Relaxed crystal structures

BaSi3O7 (Ama2), relaxed in r2SCAN:
{"group": "Ama2", "cell": {"a": 7.822, "b": 35.73, "c": 4.688}, "sites": [["Ba", "4b", 0.75, 0.1728, 0.4525], ["Ba", "4b", 0.25, 0.1393, 0.871], ["Si", "8c", 0.0488, 0.225, 0.02], ["Si", "8c", 0.9467, 0.0872, 0.3027], ["Si", "8c", 0.0559, 0.04, 0.7801], ["O", "4b", 0.25, 0.2175, 0.1025], ["O", "8c", 0.9648, 0.1882, 0.8979], ["O", "8c", 0.9513, 0.2379, 0.3138], ["O", "4b", 0.75, 0.0968, 0.2055], ["O", "8c", 0.0357, 0.1237, 0.4235], ["O", "8c", 0.0491, 0.0727, 1.0182], ["O", "8c", 0.9354, 0.0514, 0.5169], ["O", "4b", 0.25, 0.0383, 0.6651], ["O", "4a", 0, 0, 0.9104]]}

BaTi3O7 (P21/m), relaxed in r2SCAN:
{"group": "P2_1/m", "cell": {"a": 10.95, "b": 3.879, "c": 6.626, "beta": 99.08}, "sites": [["Ba", "2e", 0.8264, 0.25, 0.9791], ["Ti", "2e", 0.906, 0.75, 0.5524], ["Ti", "2e", 0.5605, 0.75, 0.6979], ["Ti", "2e", 0.6548, 0.75, 0.2736], ["O", "2e", 0.8157, 0.75, 0.2578], ["O", "2e", 0.9377, 0.75, 0.8209], ["O", "2e", 0.6291, 0.75, 0.9561], ["O", "2e", 0.7083, 0.75, 0.5717], ["O", "2e", 0.9273, 0.25, 0.5197], ["O", "2e", 0.5237, 0.25, 0.6485], ["O", "2e", 0.6173, 0.25, 0.2582]]}

BaTi3O7 (C2/m), relaxed in r2SCAN:
{"group": "C2/m", "cell": {"a": 13.69, "b": 5.815, "c": 7.025, "beta": 107.58}, "sites": [["Ba", "4i", 0.1671, 0, 0.1226], ["Ti", "4i", 0.2084, 0, 0.6316], ["Ti", "4i", 0.4294, 0, 0.1125], ["Ti", "4h", 0, 0.251, 0.5], ["O", "4i", 0.3034, 0, 0.8889], ["O", "8j", 0.1213, 0.2474, 0.7416], ["O", "4f", 0.25, 0.25, 0.5], ["O", "4g", 0.5, 0.2161, 0], ["O", "4i", 0.4569, 0, 0.636], ["O", "4i", 0.9271, 0, 0.5829]]}

BaTi3O7 (P-1), relaxed in r2SCAN:
{"group": "P-1", "cell": {"a": 5.916, "b": 6.429, "c": 7.575, "alpha": 87.44, "beta": 78.26, "gamma": 78.19}, "sites": [["Ba", "2i", 0.7928, 0.064, 0.7664], ["Ti", "2i", 0.651, 0.2232, 0.2406], ["Ti", "2i", 0.7835, 0.652, 0.0919], ["Ti", "2i", 0.7638, 0.5185, 0.4975], ["O", "2i", 0.7548, 0.9451, 0.1651], ["O", "2i", 0.634, 0.7799, 0.6037], ["O", "2i", 0.1845, 0.7836, 0.5785], ["O", "2i", 0.0985, 0.6588, 0.9454], ["O", "2i", 0.5746, 0.7215, 0.9568], ["O", "2i", 0.0161, 0.5832, 0.3409], ["O", "2i", 0.5637, 0.5579, 0.3091]]}

BaTi3O7 (C2/c), relaxed in r2SCAN:
{"group": "C2/c", "cell": {"a": 16.38, "b": 5.842, "c": 13.741, "beta": 125.06}, "sites": [["Ba", "8f", 0.0619, 0.2261, 0.1445], ["Ti", "8f", 0.055, 0.2703, 0.8756], ["Ti", "8f", 0.1839, 0.2931, 0.6416], ["Ti", "8f", 0.2416, 0.0016, 0.0018], ["O", "4e", 0, 0.5153, 0.25], ["O", "4e", 0, 0.947, 0.25], ["O", "8f", 0.0556, 0.2632, 0.6099], ["O", "8f", 0.1258, 0.0064, 0.9973], ["O", "8f", 0.1288, 0.4936, 0.5019], ["O", "8f", 0.1825, 0.2561, 0.89], ["O", "8f", 0.2095, 0.2431, 0.3868], ["O", "8f", 0.2476, 0.4824, 0.2493]]}

SrTi3O7 (I-4m2), relaxed in r2SCAN:
{"group": "I-4m2", "cell": {"a": 3.842, "c": 17.131}, "sites": [["Sr", "2a", 0, 0, 0], ["Ti", "4e", 0, 0, 0.3847], ["Ti", "2c", 0, 0.5, 0.25], ["O", "2b", 0, 0, 0.5], ["O", "4e", 0, 0, 0.2695], ["O", "4f", 0, 0.5, 0.1326], ["O", "4f", 0, 0.5, 0.8983]]}

SrTi3O7 (P21/m), relaxed in r2SCAN:
{"group": "P2_1/m", "cell": {"a": 10.709, "b": 3.801, "c": 6.645, "beta": 97.7}, "sites": [["Sr", "2e", 0.8417, 0.25, 1.0019], ["Ti", "2e", 0.9007, 0.75, 0.5576], ["Ti", "2e", 0.5661, 0.75, 0.6955], ["Ti", "2e", 0.6577, 0.75, 0.2563], ["O", "2e", 0.823, 0.75, 0.2488], ["O", "2e", 0.9308, 0.75, 0.8272], ["O", "2e", 0.6441, 0.75, 0.9463], ["O", "2e", 0.71, 0.75, 0.5561], ["O", "2e", 0.925, 0.25, 0.5188], ["O", "2e", 0.5236, 0.25, 0.6475], ["O", "2e", 0.6158, 0.25, 0.2406]]}

SrTi3O7 (C2/c), relaxed in r2SCAN:
{"group": "C2/c", "cell": {"a": 16.337, "b": 5.762, "c": 13.577, "beta": 125.81}, "sites": [["Sr", "8f", 0.0579, 0.2308, 0.1497], ["Ti", "8f", 0.0548, 0.2636, 0.8781], ["Ti", "8f", 0.1835, 0.2803, 0.6415], ["Ti", "8f", 0.2444, 0.0012, 0.0029], ["O", "4e", 0, 0.5156, 0.25], ["O", "4e", 0, 0.9607, 0.25], ["O", "8f", 0.0528, 0.2543, 0.6044], ["O", "8f", 0.127, 0.0007, 0.9995], ["O", "8f", 0.1279, 0.4899, 0.499], ["O", "8f", 0.1814, 0.2524, 0.8876], ["O", "8f", 0.2058, 0.2428, 0.3823], ["O", "8f", 0.246, 0.4836, 0.2483]]}

SrTi3O7 (Cmce), relaxed in r2SCAN:
{"group": "Cmce", "cell": {"a": 5.742, "b": 16.35, "c": 11.044}, "sites": [["Sr", "8f", 0, 0.1103, 0.599], ["Ti", "8f", 0, 0.0061, 0.8726], ["Ti", "8f", 0, 0.2352, 0.8919], ["Ti", "8e", 0.25, 0.1351, 0.25], ["O", "8d", 0.2236, 0, 0], ["O", "8c", 0.25, 0.25, 0], ["O", "8e", 0.25, 0.2487, 0.25], ["O", "8e", 0.25, 0.0027, 0.25], ["O", "8f", 0, 0.1242, 0.8563], ["O", "8f", 0, 0.1143, 0.1399], ["O", "8f", 0, 0.6413, 0.1305]]}

PbTi3O7 (C2/c), relaxed in r2SCAN:
{"group": "C2/c", "cell": {"a": 16.593, "b": 5.74, "c": 13.684, "beta": 126.15}, "sites": [["Pb", "8f", 0.0631, 0.2283, 0.1735], ["Ti", "8f", 0.056, 0.2657, 0.8853], ["Ti", "8f", 0.1818, 0.2791, 0.6426], ["Ti", "8f", 0.2437, 0.0039, 0.0016], ["O", "4e", 0, 0.5139, 0.25], ["O", "4e", 0, 0.9659, 0.25], ["O", "8f", 0.0566, 0.2564, 0.6133], ["O", "8f", 0.1281, 0.0007, 0.9975], ["O", "8f", 0.13, 0.4915, 0.5], ["O", "8f", 0.1801, 0.2537, 0.8877], ["O", "8f", 0.2067, 0.2436, 0.3827], ["O", "8f", 0.2484, 0.4888, 0.2504]]}

CaTi3O7 (P21/m), relaxed in r2SCAN:
{"group": "P2_1/m", "cell": {"a": 10.661, "b": 3.733, "c": 6.592, "beta": 96.65}, "sites": [["Ca", "2e", 0.8599, 0.25, 0.0222], ["Ti", "2e", 0.8967, 0.75, 0.5611], ["Ti", "2e", 0.5677, 0.75, 0.6939], ["Ti", "2e", 0.6608, 0.75, 0.2447], ["O", "2e", 0.8284, 0.75, 0.2396], ["O", "2e", 0.9275, 0.75, 0.836], ["O", "2e", 0.6482, 0.75, 0.9424], ["O", "2e", 0.7116, 0.75, 0.5499], ["O", "2e", 0.9245, 0.25, 0.5177], ["O", "2e", 0.5214, 0.25, 0.6462], ["O", "2e", 0.6158, 0.25, 0.2342]]}

SrTi3O7 (P21/m), relaxed in r2SCAN:
{"group": "P2_1/m", "cell": {"a": 9.012, "b": 3.812, "c": 8.914, "beta": 100.01}, "sites": [["Sr", "2e", 0.3127, 0.75, 0.3912], ["Ti", "2e", 0.255, 0.25, 0.6844], ["Ti", "2e", 0.1431, 0.25, 0.9885], ["Ti", "2e", 0.0091, 0.25, 0.2866], ["O", "2e", 0.1987, 0.75, 0.6701], ["O", "2e", 0.0825, 0.75, 0.9574], ["O", "2e", 0.9779, 0.75, 0.2499], ["O", "2e", 0.4153, 0.25, 0.5963], ["O", "2e", 0.305, 0.25, 0.8967], ["O", "2e", 0.2032, 0.25, 0.1949], ["O", "2e", 0.1287, 0.25, 0.4634]]}

SrTi3O7 (Cm), relaxed in r2SCAN:
{"group": "Cm", "cell": {"a": 14.757, "b": 3.839, "c": 10.206, "beta": 112.38}, "sites": [["Sr", "2a", 0, 0.5, 0], ["Sr", "2a", 0.0298, 0.5, 0.592], ["Ti", "2a", 0.103, 0, 0.2769], ["Ti", "2a", 0.8887, 0, 0.7235], ["Ti", "2a", 0.2194, 0, 0.5965], ["Ti", "2a", 0.7844, 0, 0.3823], ["Ti", "2a", 0.1641, 0, 0.9332], ["Ti", "2a", 0.8324, 0, 0.0606], ["O", "2a", 0.1272, 0.5, 0.2752], ["O", "2a", 0.8704, 0.5, 0.6986], ["O", "2a", 0.2432, 0.5, 0.5831], ["O", "2a", 0.7519, 0.5, 0.3969], ["O", "2a", 0.1855, 0.5, 0.9368], ["O", "2a", 0.8116, 0.5, 0.0314], ["O", "2a", 0.0248, 0, 0.8026], ["O", "2a", 0.9719, 0, 0.1608], ["O", "2a", 0.0906, 0, 0.4538], ["O", "2a", 0.9051, 0, 0.5249], ["O", "2a", 0.1748, 0, 0.7314], ["O", "2a", 0.8136, 0, 0.2304], ["O", "2a", 0.1251, 0, 0.0799], ["O", "2a", 0.8734, 0, 0.8913]]}
